Relaxed structures from a DFT study of an ordered monolayer of the alcohol C12H26O (R-OH → RO* + H*, R = dodecyl, H* on a surface anion) on bare anatase TiO2(101)

They can include metastable forms, forms that only their symmetry keeps from distorting, and reference structures, such as a clean host or a free molecule. Many lattices were held, and may come from another functional. Learned potentials proposed many of the starting structures, and made any amorphous part.

A slab (12 C, 26 H, 33 O and 16 Ti atoms), relaxed in rev-vdW-DF2 with the first 12 atoms held:
87
Lattice="1.8875 5.1237 0 -7.5501 0 0 0 0 48" pbc="T T F"
O -3.777 1.525 1
O -0.002 1.525 1
O -5.664 3.627 1.66
O -1.889 3.627 1.66
Ti -3.776 3.12 1.878
Ti -0.001 3.12 1.878
Ti -3.777 0.345 2.408
Ti -0.002 0.345 2.408
O -3.777 5.083 2.402
O -0.002 5.083 2.402
O -3.776 2.171 3.378
O -0.001 2.171 3.378
O -5.668 5.033 4.485
O -1.89 5.036 4.471
Ti -0.005 1.642 5.316
Ti -3.777 1.664 5.339
O -5.668 2.072 5.392
O -1.887 2.067 5.395
O -3.778 3.563 5.981
O -0.005 3.571 5.98
Ti -1.886 3.951 6.038
Ti -5.671 3.921 6.091
O -3.787 0.627 6.887
O 0.016 0.631 6.893
O -1.897 3.549 8.017
O -5.676 3.539 8.054
Ti -0.005 0.2 8.797
Ti -3.775 0.224 8.864
O -1.885 0.613 8.91
O -5.669 0.601 8.967
O -3.784 2.096 9.518
O -0.005 2.099 9.538
Ti -1.882 2.506 9.566
Ti -5.676 2.433 9.729
O -5.653 4.303 10.43
O -1.859 4.278 10.426
O -1.957 2.056 11.518
O -5.67 2.113 11.654
Ti -5.645 3.95 12.297
Ti -1.871 3.882 12.47
O 0.012 4.242 12.486
O -3.746 4.35 12.469
Ti -1.886 1.109 13.029
O -0.028 0.665 13.115
O -3.728 0.565 13.33
Ti -5.637 0.974 13.402
O -1.894 2.717 13.925
O -5.485 2.891 13.997
H -4.939 3.197 14.748
O -5.918 0.533 15.16
H 1.021 4.787 15.312
H 0.187 1.967 15.594
C -6.928 1.049 16.033
C -0.475 0.019 16.282
H -1.243 4.322 16.328
H -2.065 1.451 16.626
H -5.698 4.257 16.777
H -6.444 1.329 16.989
C -1.637 0.556 17.118
C -0.841 4.625 17.315
H -3.481 3.716 17.473
H -4.348 0.864 17.751
H -0.389 3.716 17.758
H -1.264 0.895 18.105
C -1.988 5.097 18.207
C -3.047 4.018 18.447
H -5.651 3.053 18.688
H -2.557 3.113 18.854
H -6.54 0.242 18.998
H -3.469 0.307 19.182
C -4.161 4.457 19.398
C -5.22 3.383 19.654
H -0.283 2.458 19.848
H -4.741 2.487 20.091
H 0.73 4.758 20.133
H -3.715 4.763 20.365
C 1.201 3.857 20.57
C 0.126 2.798 20.82
H -2.519 1.882 20.971
H -1.476 4.188 21.234
H 0.587 1.904 21.283
H -5.921 4.18 21.54
C -1.023 3.293 21.7
C -2.099 2.232 21.929
H -1.686 1.351 22.447
H -2.933 2.62 22.536
H -0.619 3.629 22.673
